Relaxed crystal structures

Fe13Pt3 (Amm2), relaxed in r2SCAN:
{"group": "Amm2", "cell": {"a": 5.805, "b": 8.323, "c": 8.376}, "sites": [["Fe", "2a", 0, 0, -0.0015], ["Fe", "2a", 0, 0, 0.4836], ["Fe", "2b", 0.5, 0, 0], ["Fe", "4c", 0.2446, 0, 0.2344], ["Fe", "4d", 0, 0.2391, 0.2406], ["Fe", "4e", 0.5, 0.2449, 0.2391], ["Fe", "8f", 0.2458, 0.2471, 0.9918], ["Pt", "2b", 0.5, 0, 0.4745], ["Pt", "4c", 0.2446, 0, 0.7477]]}

Fe3Au (Pm-3n), relaxed in r2SCAN:
{"group": "Pm-3n", "cell": {"a": 4.785}, "sites": [["Au", "2a", 0, 0, 0], ["Fe", "6c", 0.25, 0, 0.5]]}

Fe3Sn (Pmmn), relaxed in r2SCAN:
{"group": "Pmmn", "origin": 2, "cell": {"a": 4.389, "b": 5.369, "c": 4.806}, "sites": [["Fe", "2a", 0.25, 0.25, 0.2192], ["Fe", "4e", 0.25, 0.5028, 0.6463], ["Sn", "2b", 0.25, 0.75, 0.1429]]}

Fe4NiRh (P4/mmm), relaxed in r2SCAN:
{"group": "P4/mmm", "cell": {"a": 2.893, "c": 8.761}, "sites": [["Rh", "1a", 0, 0, 0], ["Fe", "2h", 0.5, 0.5, 0.1775], ["Fe", "2g", 0, 0, 0.3404], ["Ni", "1d", 0.5, 0.5, 0.5]]}

Fe5Pt2 (R-3m), relaxed in r2SCAN:
{"group": "R-3m", "cell": {"a": 4.204, "c": 18.025}, "sites": [["Fe", "3a", 0, 0, 0], ["Fe", "6c", 0, 0, 0.1409], ["Pt", "6c", 0, 0, 0.2856], ["Fe", "6c", 0, 0, 0.4339]]}

Fe5Pt2 (C2/m), relaxed in r2SCAN:
{"group": "C2/m", "cell": {"a": 9.577, "b": 2.889, "c": 6.678, "beta": 99.47}, "sites": [["Fe", "2a", 0, 0, 0], ["Fe", "4i", 0.2918, 0, 0.8668], ["Pt", "4i", 0.5713, 0, 0.709], ["Fe", "4i", 0.8463, 0, 0.5812]]}
